Relaxed surfaces of Ti8C5 (R-3m)

Miller indices refer to the conventional cell with roughly a = 6.1 Å, c = 14.7 Å. A slab's termination, or an adsorbate's site, needn't be the most stable one. Unless it was free, the lattice is the bulk crystal's, which may come from another functional.

A (01-12) slab (15 C and 24 Ti atoms), relaxed in PBEsol with the first 13 atoms held:
39
Lattice="6.0332 0 0 0 6.0747 0 0 0 25.5015" pbc="T T F"
Ti 1.628 1.478 11.631
Ti 1.628 4.597 11.631
C 0.083 0 11.685
C 3.1 0 11.685
Ti 4.572 1.478 11.74
C 3.1 3.037 11.685
Ti 4.572 4.597 11.74
Ti 0.027 0 13.823
Ti 3.184 0 13.781
C 4.629 1.519 13.826
Ti 3.198 3.037 13.828
C 4.629 4.556 13.826
Ti 0.041 3.037 13.871
C 3.098 3.037 7.348
C 0.01 0 7.359
C 0.05 3.037 7.385
Ti 1.511 1.571 7.502
Ti 4.632 1.582 7.475
Ti 1.511 4.504 7.502
Ti 4.632 4.493 7.475
C 1.566 1.518 9.548
Ti 0.124 3.037 9.535
C 1.566 4.557 9.548
Ti 0.125 0 9.555
Ti 2.998 0 9.584
Ti 3.001 3.037 9.55
Ti 4.697 1.564 15.924
C 0.128 3.037 15.948
Ti 4.697 4.511 15.924
C 0.139 0 15.951
Ti 1.601 1.56 15.98
C 3.134 3.037 15.955
Ti 1.601 4.515 15.98
Ti 0.225 0 17.979
Ti 3.035 0 18.023
Ti 0.241 3.037 18.015
Ti 3.071 3.037 17.981
C 1.654 1.507 18.157
C 1.654 4.567 18.157

A (0001) slab (15 C and 24 Ti atoms), relaxed in PBEsol with the first 13 atoms held:
39
Lattice="6.0747 0 0 -3.0374 5.2609 0 0 0 28.1383" pbc="T T F"
Ti 0 1.801 12.259
Ti 3.037 1.754 12.275
Ti -1.478 4.361 12.259
Ti 1.478 4.361 12.259
C 0 0 13.425
C 3.037 0 13.425
C -1.519 2.63 13.425
C 1.519 2.63 13.425
Ti 1.559 0.9 14.591
Ti 4.515 0.9 14.591
Ti 0 3.507 14.574
Ti 3.037 3.46 14.591
C 3.037 1.754 15.879
Ti 1.544 0.891 7.414
Ti 4.531 0.891 7.414
Ti 0 3.507 7.376
Ti 3.037 3.479 7.414
C 0 1.747 8.479
C 3.037 1.754 8.544
C -1.525 4.387 8.479
C 1.525 4.387 8.479
Ti 0 0 9.65
Ti -1.47 2.658 9.7
Ti 1.47 2.658 9.7
Ti 0 5.205 9.7
C 0 3.507 10.98
Ti 0 0 17.149
Ti 3.037 0.037 17.161
Ti 1.551 2.612 17.161
Ti 4.524 2.612 17.161
C 1.523 0.879 18.335
C 4.552 0.879 18.335
C 3.037 3.503 18.335
C 0 3.507 18.388
Ti 0 1.677 19.486
Ti 3.037 1.754 19.462
Ti -1.585 4.423 19.486
Ti 1.585 4.423 19.486
C 0 0 20.596

A (0001) slab (30 C and 48 Ti atoms), relaxed in PBEsol:
78
Lattice="6.0747 0 0 0 10.5217 0 0 0 29.427" pbc="T T F"
C 0 0 7.558
Ti 0 8.843 8.645
Ti 1.449 0.843 8.652
Ti 4.626 0.843 8.652
Ti 0 3.498 8.669
Ti 3.037 3.477 8.71
Ti 1.481 6.149 8.698
Ti 4.594 6.149 8.698
Ti 3.037 8.784 8.653
C 3.037 7.019 9.744
C 0 1.749 9.82
C 3.037 1.774 9.785
C 1.524 4.385 9.769
C 4.551 4.385 9.769
C 0 7.001 9.815
C 1.521 9.646 9.808
C 4.553 9.646 9.808
Ti 3.037 5.277 10.929
Ti 1.477 2.655 10.993
Ti 4.598 2.655 10.993
Ti 0 5.204 10.995
Ti 1.561 7.915 10.98
Ti 4.513 7.915 10.98
Ti 0 10.514 10.996
Ti 3.037 10.479 10.975
C 0 3.505 12.268
C 3.037 8.771 12.259
Ti 3.037 7.06 13.545
Ti 1.56 9.623 13.549
Ti 4.515 9.623 13.549
Ti 0 1.802 13.556
Ti 3.037 1.754 13.561
Ti 1.479 4.36 13.551
Ti 4.595 4.36 13.551
Ti 0 7.014 13.555
C 0 0 14.714
C 3.037 0 14.714
C 1.518 2.631 14.719
C 4.556 2.631 14.719
C 0 5.261 14.714
C 3.037 5.261 14.714
C 1.518 7.891 14.708
C 4.556 7.891 14.708
Ti 1.56 0.899 15.878
Ti 4.515 0.899 15.878
Ti 0 3.508 15.872
Ti 3.037 3.462 15.882
Ti 1.479 6.162 15.876
Ti 4.595 6.162 15.876
Ti 0 8.719 15.871
Ti 3.037 8.768 15.866
C 3.037 1.75 17.168
C 0 7.017 17.159
Ti 0 0.007 18.431
Ti 1.561 2.607 18.447
Ti 4.513 2.607 18.447
Ti 0 5.318 18.432
Ti 1.477 7.867 18.434
Ti 4.598 7.867 18.434
Ti 3.037 0.043 18.452
Ti 3.037 5.245 18.499
C 1.521 0.876 19.619
C 4.553 0.876 19.619
C 0 3.521 19.612
C 3.037 8.748 19.642
C 0 8.773 19.608
C 3.037 3.502 19.683
C 1.524 6.136 19.658
C 4.551 6.136 19.658
Ti 1.481 4.373 20.729
Ti 4.594 4.373 20.729
Ti 3.037 7.045 20.717
Ti 0 1.678 20.782
Ti 3.037 1.738 20.774
Ti 0 7.024 20.758
Ti 1.449 9.679 20.775
Ti 4.626 9.679 20.775
C 0 0 21.869

A (02-21) slab (40 C and 64 Ti atoms), relaxed in PBEsol:
104
Lattice="6.0747 0 0 0 19.9468 0 0 0 25.0578" pbc="T T F"
C 0 19.64 7.736
Ti 1.452 18.38 8.012
Ti 4.623 18.38 8.012
Ti 0 3.739 8.137
Ti 3.037 3.807 8.181
Ti 0 13.414 8.187
Ti 3.037 13.353 8.175
Ti 1.503 8.543 8.27
Ti 4.572 8.543 8.27
C 1.53 2.463 8.522
C 4.545 2.463 8.522
C 0 17.041 8.491
C 3.037 17.103 8.48
C 0 7.265 8.649
C 3.037 7.269 8.644
C 1.528 12.1 8.642
C 4.547 12.1 8.642
Ti 0 1.119 9.106
Ti 3.037 1.139 9.129
Ti 1.488 15.838 9.257
Ti 4.587 15.838 9.257
Ti 1.554 6.022 9.443
Ti 4.521 6.022 9.443
Ti 0 10.909 9.427
Ti 3.037 10.91 9.46
C 0 14.424 9.924
C 3.037 4.595 10.031
Ti 0 18.018 10.448
Ti 3.037 18.03 10.48
Ti 1.549 3.162 10.559
Ti 4.526 3.162 10.559
Ti 1.48 13.043 10.64
Ti 4.595 13.043 10.64
Ti 3.037 8.144 10.664
Ti 0 8.139 10.757
C 0 1.799 11.139
C 3.037 1.801 11.123
C 1.52 16.729 11.123
C 4.555 16.729 11.123
C 0 11.748 11.341
C 3.037 11.753 11.333
C 1.517 6.834 11.351
C 4.557 6.834 11.351
Ti 1.561 0.493 11.775
Ti 4.514 0.493 11.775
Ti 0 15.456 11.78
Ti 3.037 15.457 11.824
Ti 3.037 5.543 11.924
Ti 0 5.537 11.976
Ti 1.479 10.466 12.054
Ti 4.596 10.466 12.054
C 3.037 19.013 12.372
C 0 9.057 12.686
Ti 1.559 17.604 13.004
Ti 4.516 17.604 13.004
Ti 0 2.58 13.134
Ti 3.037 2.586 13.082
Ti 0 12.613 13.234
Ti 1.477 7.631 13.283
Ti 4.598 7.631 13.283
Ti 3.037 12.614 13.277
C 1.52 1.289 13.707
C 4.555 1.289 13.707
C 0 16.317 13.725
C 3.037 16.323 13.717
C 0 6.322 13.935
C 3.037 6.324 13.919
C 1.517 11.341 13.934
C 4.557 11.341 13.934
Ti 3.037 19.932 14.301
Ti 1.558 15.028 14.418
Ti 4.517 15.028 14.418
Ti 0 19.926 14.393
Ti 1.488 4.962 14.499
Ti 4.586 4.962 14.499
Ti 0 10.04 14.578
Ti 3.037 10.053 14.61
C 0 3.529 15.027
C 3.037 13.646 15.134
Ti 1.484 2.101 15.614
Ti 4.591 2.101 15.614
Ti 0 17.16 15.598
Ti 3.037 17.162 15.631
Ti 1.55 12.233 15.801
Ti 4.525 12.233 15.801
Ti 0 6.984 15.929
Ti 3.037 7.005 15.952
C 0 0.854 16.414
C 3.037 0.859 16.409
C 1.509 15.97 16.416
C 4.565 15.97 16.416
C 1.507 5.66 16.536
C 4.567 5.66 16.536
C 0 10.967 16.578
C 3.037 11.03 16.567
Ti 1.534 19.527 16.788
Ti 4.54 19.527 16.788
Ti 0 4.316 16.877
Ti 3.037 4.385 16.921
Ti 0 14.717 16.883
Ti 3.037 14.656 16.87
Ti 1.586 9.69 17.046
Ti 4.489 9.69 17.046
C 3.037 8.43 17.322

A (12-35) slab (35 C and 56 Ti atoms), relaxed in PBEsol with the first 39 atoms held:
91
Lattice="6.0332 0 0 -2.9749 15.7786 0 0 0 27.514" pbc="T T F"
Ti 1.628 0.885 11.448
Ti 0.027 8.749 11.509
Ti 3.184 8.738 11.468
Ti 4.572 0.915 11.554
C 4.629 7.288 11.924
C 0.125 15.178 11.924
Ti 3.198 5.827 12.338
Ti -1.347 13.662 12.294
Ti 0.041 5.839 12.379
Ti 1.597 13.692 12.4
C 4.629 4.365 12.748
C 0.125 12.254 12.748
C 3.142 12.254 12.748
Ti 3.184 2.891 13.116
Ti -1.347 10.817 13.096
Ti 0.027 2.903 13.157
Ti 1.597 10.847 13.202
C 4.629 1.442 13.572
C 0.125 9.331 13.572
Ti -1.347 7.815 13.942
Ti 1.597 7.845 14.048
Ti -2.934 15.771 14.027
Ti 0.223 15.759 13.986
C 0.125 6.407 14.396
C 3.142 6.407 14.396
C 1.654 14.297 14.396
Ti 4.686 4.97 14.744
Ti 1.597 5 14.85
Ti 0.209 12.823 14.764
Ti 3.085 12.834 14.805
C 0.125 3.484 15.22
C 1.654 11.373 15.22
Ti 4.686 1.968 15.59
Ti 0.223 9.912 15.634
Ti 1.597 1.998 15.696
Ti 3.099 9.924 15.675
C 0.125 0.56 16.044
C 3.142 0.56 16.044
C 1.654 8.45 16.044
Ti -1.382 15.322 7.52
Ti 1.597 15.36 7.694
C 0.123 13.969 7.776
C 3.117 13.989 7.784
Ti -1.462 12.582 8.331
Ti 1.669 12.598 8.325
C 3.077 11.06 8.584
Ti 0.165 1.762 9.128
Ti 2.99 1.765 9.087
Ti -1.457 9.605 9.138
Ti 1.663 9.59 9.12
C 1.573 0.293 9.436
C 0.128 8.154 9.388
C 3.117 8.159 9.41
Ti 3.196 14.596 9.847
Ti 1.662 6.794 9.877
Ti 4.58 6.787 9.924
Ti 0.026 14.587 9.9
C 3.076 5.249 10.209
C -1.412 13.121 10.298
Ti 1.656 3.771 10.661
Ti 0.02 11.675 10.73
Ti 3.182 11.663 10.71
Ti 4.565 3.8 10.768
C 0.092 2.347 11.059
C 3.105 2.338 11.086
C -1.407 10.205 11.103
Ti 0.165 6.951 16.409
Ti -1.372 14.939 16.448
Ti 1.723 14.913 16.396
Ti 3.051 6.924 16.48
C 3.207 13.432 16.847
C 1.56 5.484 16.923
Ti 0.171 4.016 17.167
Ti 1.749 11.925 17.246
Ti 2.979 4.072 17.284
Ti -1.343 11.966 17.268
C 0.2 10.516 17.717
C 3.23 10.531 17.719
C 1.624 2.635 17.755
Ti 0.224 1.126 18.029
Ti 3.069 1.14 17.989
Ti 1.814 9.071 18.017
C 3.321 7.754 18.236
Ti -1.341 9.175 18.326
C -1.321 15.506 18.554
Ti 3.287 14.023 18.788
Ti 0.096 14.069 18.807
C -1.289 12.67 19.33
Ti 0.141 11.239 19.628
Ti 3.371 11.2 19.723
C -1.234 10.008 20.155

A (12-35) slab (35 C and 56 Ti atoms), relaxed in PBEsol with the first 34 atoms held:
91
Lattice="6.0332 0 0 -2.9749 15.7786 0 0 0 25.8659" pbc="T T F"
Ti 4.572 3.76 10.752
C 0.083 2.323 11.1
C 3.1 2.323 11.1
C -1.404 10.212 11.1
Ti 1.628 0.885 11.448
Ti 0.027 8.749 11.509
Ti 3.184 8.738 11.468
Ti 4.572 0.915 11.554
C 4.629 7.288 11.924
C 0.125 15.178 11.924
Ti 3.198 5.827 12.338
Ti -1.347 13.662 12.294
Ti 0.041 5.839 12.379
Ti 1.597 13.692 12.4
C 4.629 4.365 12.748
C 0.125 12.254 12.748
C 3.142 12.254 12.748
Ti 3.184 2.891 13.116
Ti -1.347 10.817 13.096
Ti 0.027 2.903 13.157
Ti 1.597 10.847 13.202
C 4.629 1.442 13.572
C 0.125 9.331 13.572
Ti -1.347 7.815 13.942
Ti 1.597 7.845 14.048
Ti -2.934 15.771 14.027
Ti 0.223 15.759 13.986
C 0.125 6.407 14.396
C 3.142 6.407 14.396
C 1.654 14.297 14.396
Ti 4.686 4.97 14.744
Ti 1.597 5 14.85
Ti 0.209 12.823 14.764
Ti 3.085 12.834 14.805
Ti 2.961 7.581 7.534
Ti -1.388 15.338 7.507
Ti 0.165 7.553 7.564
Ti 1.591 15.311 7.589
C 0.11 13.971 7.742
C 3.113 13.987 7.747
C 1.581 6.088 7.77
Ti 0.194 4.673 8.294
Ti 3.015 4.699 8.332
Ti -1.466 12.596 8.309
Ti 1.662 12.602 8.299
C 1.583 3.22 8.566
C 3.067 11.08 8.573
Ti 1.646 9.596 8.995
Ti 0.14 1.819 9.111
Ti 3.014 1.799 9.08
Ti -1.477 9.639 9.114
C 1.57 0.312 9.412
C 0.093 8.191 9.442
C 3.094 8.192 9.473
Ti 3.178 14.605 9.813
Ti 1.623 6.739 9.866
Ti 4.558 6.775 9.899
Ti 0.028 14.593 9.883
C 3.098 5.25 10.296
C -1.416 13.137 10.289
Ti 1.628 3.749 10.684
Ti 0.027 11.686 10.726
Ti 3.185 11.676 10.706
C 0.132 3.475 15.201
C 1.656 11.373 15.207
Ti 1.6 1.996 15.627
Ti 4.695 1.964 15.607
Ti 0.229 9.91 15.633
Ti 3.102 9.904 15.612
C 0.13 0.536 16.067
C 3.126 0.548 16.052
C 1.633 8.426 16.053
Ti 0.158 6.945 16.401
Ti 1.725 14.867 16.375
Ti 3.041 6.944 16.502
Ti -1.382 14.929 16.639
C 1.563 5.501 16.925
C 3.198 13.382 16.88
Ti 0.174 4.028 17.147
Ti 2.997 4.108 17.24
Ti -1.381 11.923 17.229
Ti 1.732 11.901 17.181
C 1.639 2.675 17.689
C 3.209 10.553 17.667
C 0.184 10.559 17.76
Ti 3.071 1.238 17.971
Ti 1.802 9.114 17.995
Ti -1.363 9.202 18.012
Ti 0.274 1.189 18.053
C 3.334 7.814 18.279
C -1.271 15.749 18.454

A (01-18) slab (30 C and 48 Ti atoms), relaxed in PBEsol with the first 32 atoms held:
78
Lattice="6.0747 0 0 0 14.8631 0 0 0 26.8205" pbc="T T F"
Ti 1.559 13.598 11.628
Ti 4.515 13.598 11.628
C 1.519 9.881 11.694
C 4.556 9.881 11.694
Ti 1.478 6.163 11.76
Ti 4.597 6.163 11.76
Ti 0 11.049 12.52
Ti 3.037 11.088 12.489
Ti 0 3.747 12.605
Ti 3.037 3.708 12.636
C 0 7.398 12.563
C 3.037 7.398 12.563
C 3.037 14.829 12.563
C 1.519 4.915 13.432
C 4.556 4.915 13.432
Ti 1.478 8.633 13.366
Ti 4.597 8.633 13.366
Ti 1.559 1.197 13.497
Ti 4.515 1.197 13.497
Ti 0 6.122 14.227
C 0 2.432 14.3
C 3.037 2.432 14.3
Ti 3.037 6.083 14.258
C 0 9.864 14.3
Ti 3.037 13.644 14.343
Ti 0 13.605 14.374
Ti 1.559 3.667 15.103
Ti 4.515 3.667 15.103
Ti 1.478 11.095 15.235
Ti 4.597 11.095 15.235
C 1.519 14.812 15.169
C 4.556 14.812 15.169
C 0 0.141 7.566
Ti 1.437 1.296 8.354
Ti 4.638 1.296 8.354
C 0 2.524 9.128
C 3.037 2.553 9.1
Ti 0 13.762 9.131
Ti 3.037 13.704 9.173
C 3.037 9.957 9.267
C 1.525 0.009 9.97
C 4.55 0.009 9.97
Ti 1.464 3.665 9.996
Ti 4.611 3.665 9.996
Ti 1.584 11.12 10.028
Ti 4.491 11.12 10.028
Ti 3.037 1.181 10.816
C 0 4.965 10.751
C 0 12.35 10.767
C 3.037 12.377 10.795
Ti 0 1.199 10.851
Ti 0 8.681 10.912
Ti 3.037 8.729 10.866
Ti 0 1.195 15.912
Ti 3.037 1.173 15.945
C 3.037 4.887 16.023
C 3.037 12.33 16.039
Ti 3.037 8.64 16.127
Ti 0 8.681 16.063
C 0 12.358 16.082
Ti 1.539 13.538 16.791
Ti 4.535 13.538 16.791
Ti 1.561 6.111 16.916
Ti 4.514 6.111 16.916
C 1.525 9.851 16.964
C 4.55 9.851 16.964
Ti 3.037 3.735 17.709
C 0 7.324 17.716
Ti 0 11.047 17.7
Ti 3.037 11.056 17.665
Ti 0 3.711 17.77
C 3.037 7.355 17.788
Ti 1.494 8.485 18.528
Ti 4.58 8.485 18.528
C 1.509 4.796 18.657
C 4.565 4.796 18.657
Ti 0 6.037 19.314
Ti 3.037 6.01 19.356

A (01-18) slab (30 C and 48 Ti atoms), relaxed in PBEsol with the first 39 atoms held:
78
Lattice="6.0747 0 0 0 14.8631 0 0 0 25.886" pbc="T T F"
Ti 0 1.19 10.709
Ti 3.037 1.151 10.74
C 0 4.932 10.783
Ti 3.037 8.712 10.825
C 0 12.363 10.783
C 3.037 12.363 10.783
Ti 0 8.673 10.856
Ti 1.559 13.598 11.586
Ti 4.515 13.598 11.586
Ti 1.478 6.163 11.717
Ti 4.597 6.163 11.717
C 1.519 9.881 11.651
C 4.556 9.881 11.651
Ti 3.037 11.088 12.447
C 0 7.398 12.52
C 3.037 7.398 12.52
Ti 0 11.049 12.478
C 3.037 14.829 12.52
Ti 0 3.747 12.563
Ti 3.037 3.708 12.594
Ti 1.478 8.633 13.323
Ti 4.597 8.633 13.323
C 1.519 4.915 13.389
C 4.556 4.915 13.389
Ti 1.559 1.197 13.455
Ti 4.515 1.197 13.455
Ti 0 6.122 14.185
Ti 3.037 6.083 14.215
C 0 2.432 14.258
C 3.037 2.432 14.258
C 0 9.864 14.258
Ti 0 13.605 14.331
Ti 3.037 13.644 14.3
Ti 1.559 3.667 15.061
Ti 4.515 3.667 15.061
C 1.519 14.812 15.127
C 4.556 14.812 15.127
Ti 1.478 11.095 15.192
Ti 4.597 11.095 15.192
Ti 0 3.799 7.462
Ti 3.037 3.779 7.497
C 1.531 5.022 8.153
C 4.543 5.022 8.153
Ti 1.545 1.329 8.292
Ti 4.53 1.329 8.292
C 0 2.461 9.034
Ti 3.037 6.119 9.019
C 3.037 2.496 9.095
Ti 0 6.068 9.105
Ti 3.037 13.634 9.122
C 3.037 9.937 9.226
Ti 0 13.624 9.18
Ti 1.481 3.711 9.9
Ti 4.594 3.711 9.9
C 1.511 14.834 9.86
C 4.564 14.834 9.86
Ti 1.582 11.102 9.984
Ti 4.493 11.102 9.984
Ti 3.037 1.146 15.912
Ti 0 1.102 15.952
Ti 0 8.652 15.987
C 0 12.325 16.023
C 3.037 4.855 16.064
Ti 3.037 8.603 16.055
C 3.037 12.317 16.06
Ti 1.587 6.172 16.797
Ti 4.488 6.172 16.797
Ti 1.45 13.582 16.802
Ti 4.625 13.582 16.802
C 1.523 9.824 16.88
C 4.552 9.824 16.88
Ti 3.037 11.003 17.607
C 0 14.747 17.551
C 0 7.295 17.727
Ti 0 10.996 17.654
C 3.037 7.302 17.781
Ti 1.489 8.482 18.432
Ti 4.586 8.482 18.432

A (01-15) slab (20 C and 32 Ti atoms), relaxed in PBEsol with the first 22 atoms held:
52
Lattice="6.0747 0 0 3.0374 10.0488 0 0 0 24.8843" pbc="T T F"
C 3.037 8.188 10.497
C 6.075 8.188 10.497
Ti 4.597 9.543 11.075
Ti 7.553 9.543 11.075
Ti 3.037 4.566 11.208
Ti 6.075 4.599 11.171
C 3.037 0.868 11.782
C 4.556 5.892 11.782
C 7.593 5.892 11.782
Ti 3.037 7.186 12.394
Ti 6.075 7.219 12.357
Ti 1.559 2.242 12.49
Ti 4.515 2.242 12.49
C 3.037 3.597 13.067
C 6.075 3.597 13.067
Ti 1.559 4.952 13.645
Ti 4.515 4.952 13.645
Ti 3.037 0.008 13.741
Ti 3.037 10.024 13.778
C 1.519 1.302 14.352
C 4.556 1.302 14.352
C 3.037 6.326 14.352
Ti 1.549 1.49 7.432
Ti 4.526 1.49 7.432
C 3.037 2.783 7.915
C 6.075 2.761 7.872
Ti 1.45 4.047 8.648
Ti 4.625 4.047 8.648
Ti 6.075 9.193 8.647
Ti 3.037 9.171 8.703
C 6.075 5.471 9.139
C 1.513 0.435 9.19
C 4.562 0.435 9.19
Ti 6.075 1.781 9.793
Ti 3.037 1.751 9.865
Ti 4.607 6.801 9.935
Ti 7.543 6.801 9.935
Ti 3.037 2.648 14.908
Ti 6.075 2.611 15.008
Ti 4.518 7.708 15.008
Ti 7.631 7.708 15.008
C 3.037 9.069 15.63
C 6.075 9.047 15.661
Ti 1.45 0.375 16.223
Ti 4.625 0.375 16.223
Ti 3.037 5.508 16.198
Ti 6.075 5.474 16.286
C 6.075 1.661 16.773
C 4.565 6.713 16.959
C 7.585 6.713 16.959
Ti 3.037 8.029 17.41
Ti 6.075 8.039 17.397

A (10-11) slab (30 C and 48 Ti atoms), relaxed in PBEsol:
78
Lattice="6.0747 0 0 0 10.4257 0 0 0 29.5628" pbc="T T F"
C 0 1.728 7.552
C 0 7 7.607
Ti 0 0.072 8.591
Ti 1.422 2.555 8.634
Ti 4.652 2.555 8.634
Ti 3.037 5.352 8.584
Ti 1.53 7.742 8.626
Ti 4.545 7.742 8.626
Ti 0 5.293 8.652
Ti 3.037 10.386 8.708
C 1.522 0.842 9.804
C 4.552 0.842 9.804
C 0 3.43 9.817
C 1.53 6.057 9.829
C 4.545 6.057 9.829
C 3.037 8.675 9.803
Ti 0 1.643 11.043
Ti 3.037 1.624 11.028
Ti 3.037 6.886 11.006
Ti 1.486 4.38 11.066
Ti 4.589 4.38 11.066
Ti 0 6.829 11.06
Ti 1.558 9.585 11.082
Ti 4.517 9.585 11.082
C 0 5.156 12.307
C 3.037 5.174 12.306
C 0 10.37 12.306
C 3.037 10.388 12.308
Ti 1.557 0.747 13.545
Ti 4.518 0.747 13.545
Ti 1.477 5.958 13.545
Ti 4.598 5.958 13.545
Ti 0 3.49 13.571
Ti 3.037 3.463 13.605
Ti 0 8.673 13.609
Ti 3.037 8.71 13.562
C 3.037 1.675 14.779
C 1.519 4.28 14.781
C 4.556 4.28 14.781
C 0 6.884 14.784
C 1.519 9.492 14.781
C 4.556 9.492 14.781
Ti 1.56 2.602 16.018
Ti 4.514 2.602 16.018
Ti 0 5.096 15.958
Ti 3.037 5.07 15.992
Ti 1.481 7.812 16.018
Ti 4.594 7.812 16.018
Ti 0 10.275 16.001
Ti 3.037 10.312 15.954
C 0 3.386 17.257
C 3.037 3.403 17.255
C 0 8.597 17.255
C 3.037 8.615 17.257
Ti 3.037 1.731 18.503
Ti 1.551 4.18 18.496
Ti 4.523 4.18 18.496
Ti 0 6.935 18.534
Ti 3.037 6.916 18.52
Ti 1.48 9.4 18.481
Ti 4.595 9.4 18.481
Ti 0 1.674 18.557
C 1.507 2.503 19.734
C 4.567 2.503 19.734
C 3.037 5.13 19.745
C 1.515 7.718 19.759
C 4.56 7.718 19.759
C 0 10.31 19.76
Ti 1.507 0.818 20.937
Ti 4.567 0.818 20.937
Ti 3.037 3.266 20.911
Ti 1.615 6.004 20.929
Ti 4.46 6.004 20.929
Ti 0 8.599 20.855
Ti 0 3.207 20.979
Ti 3.037 8.488 20.972
C 3.037 1.559 21.956
C 3.037 6.832 22.011

A (02-21) slab (20 C and 32 Ti atoms), relaxed in PBEsol with the first 21 atoms held:
52
Lattice="6.0747 0 0 -3.0374 9.9734 0 0 0 24.4444" pbc="T T F"
C 1.519 2.262 10.621
C 4.556 2.262 10.621
C 0 7.249 10.621
C 3.037 7.249 10.621
Ti 0 0.969 11.233
Ti 3.037 0.976 11.282
Ti -1.559 5.943 11.302
Ti 1.559 5.943 11.302
C 3.037 4.524 11.915
Ti 1.559 3.106 12.529
Ti 4.515 3.106 12.529
Ti 3.037 8.072 12.549
Ti 0 8.08 12.598
C 0 1.8 13.21
C 3.037 1.8 13.21
C -1.519 6.786 13.21
C 1.519 6.786 13.21
Ti 3.037 5.493 13.822
Ti 1.559 0.494 13.891
Ti 4.515 0.494 13.891
Ti 0 5.5 13.871
Ti 0 8.969 7.525
Ti 1.533 3.988 7.592
Ti 4.542 3.988 7.592
Ti 3.037 9.035 7.554
C 3.037 2.701 7.944
C 0 2.706 7.95
C -1.51 7.697 7.954
C 1.51 7.697 7.954
Ti 1.48 1.43 8.72
Ti 4.595 1.43 8.72
Ti 0 6.463 8.718
Ti 3.037 6.463 8.68
C 0 0 9.338
Ti 0 3.579 9.945
Ti 3.037 3.572 10.02
Ti -1.555 8.565 9.974
Ti 1.555 8.565 9.974
C 0 9.055 14.474
Ti -1.495 7.649 15.084
Ti 1.495 7.649 15.084
Ti 0 2.576 15.236
Ti 3.037 2.555 15.196
C 1.533 1.264 15.879
C 4.542 1.264 15.879
C 3.037 6.403 15.871
C 0 6.468 15.856
Ti 0 0.024 16.332
Ti 0 9.918 16.286
Ti -1.45 5.149 16.366
Ti 1.45 5.149 16.366
C 0 3.907 16.701

A (01-18) slab (30 C and 48 Ti atoms), relaxed in PBEsol with the first 32 atoms held:
78
Lattice="6.0747 0 0 0 14.8631 0 0 0 25.1254" pbc="T T F"
C 1.519 9.847 10.825
C 4.556 9.847 10.825
Ti 1.478 13.564 10.759
Ti 4.597 13.564 10.759
Ti 1.559 6.129 10.891
Ti 4.515 6.129 10.891
Ti 0 11.054 11.621
Ti 3.037 3.713 11.736
C 0 7.364 11.694
C 3.037 7.364 11.694
Ti 3.037 11.015 11.651
C 0 14.795 11.694
Ti 0 3.674 11.767
Ti 1.559 8.599 12.497
Ti 4.515 8.599 12.497
Ti 1.478 1.163 12.628
Ti 4.597 1.163 12.628
C 1.519 4.881 12.563
C 4.556 4.881 12.563
C 0 2.398 13.432
C 3.037 2.398 13.432
Ti 0 6.049 13.389
Ti 3.037 6.088 13.358
C 3.037 9.83 13.432
Ti 0 13.61 13.474
Ti 3.037 13.571 13.505
Ti 1.478 3.633 14.235
Ti 4.597 3.633 14.235
C 1.519 14.778 14.3
C 4.556 14.778 14.3
Ti 1.559 11.061 14.366
Ti 4.515 11.061 14.366
Ti 1.496 1.265 7.505
Ti 4.587 1.268 7.503
Ti 1.556 8.825 7.565
C 3.04 2.447 8.154
C 0.003 2.467 8.206
C 0.088 9.83 8.231
Ti 0.004 13.631 8.295
Ti 3.041 13.606 8.343
Ti 3.084 6.275 8.45
C 1.561 7.387 8.95
Ti 4.613 11.014 9.138
C 1.526 14.798 9.058
C 4.553 14.798 9.059
Ti 1.564 3.54 9.155
Ti 4.519 3.508 9.2
Ti 1.484 11.083 9.187
Ti 3.039 1.156 9.886
C 3.042 4.908 9.87
C 3.046 12.333 9.922
C 6.06 12.316 9.927
Ti 0.004 1.115 9.952
Ti 0.05 8.615 9.974
Ti 3.007 8.621 10.037
Ti 6.044 1.141 15.089
Ti 3.088 1.147 15.151
Ti 0.002 8.606 15.24
Ti 3.042 8.647 15.173
C 0.009 12.292 15.204
C 3.023 12.309 15.199
C 0.004 4.854 15.255
Ti 1.482 6.255 15.926
Ti 4.521 13.542 15.939
Ti 4.602 6.222 15.971
Ti 1.575 13.611 15.987
C 1.516 9.827 16.066
C 4.564 9.827 16.067
C 4.598 2.375 16.175
Ti 0.047 3.487 16.676
Ti 0.003 11.019 16.783
Ti 3.041 10.994 16.831
C 3.041 7.295 16.919
C 3.125 14.795 16.894
C 0.003 7.315 16.971
Ti 4.593 0.937 17.56
Ti 1.549 8.494 17.622
Ti 4.533 8.497 17.62
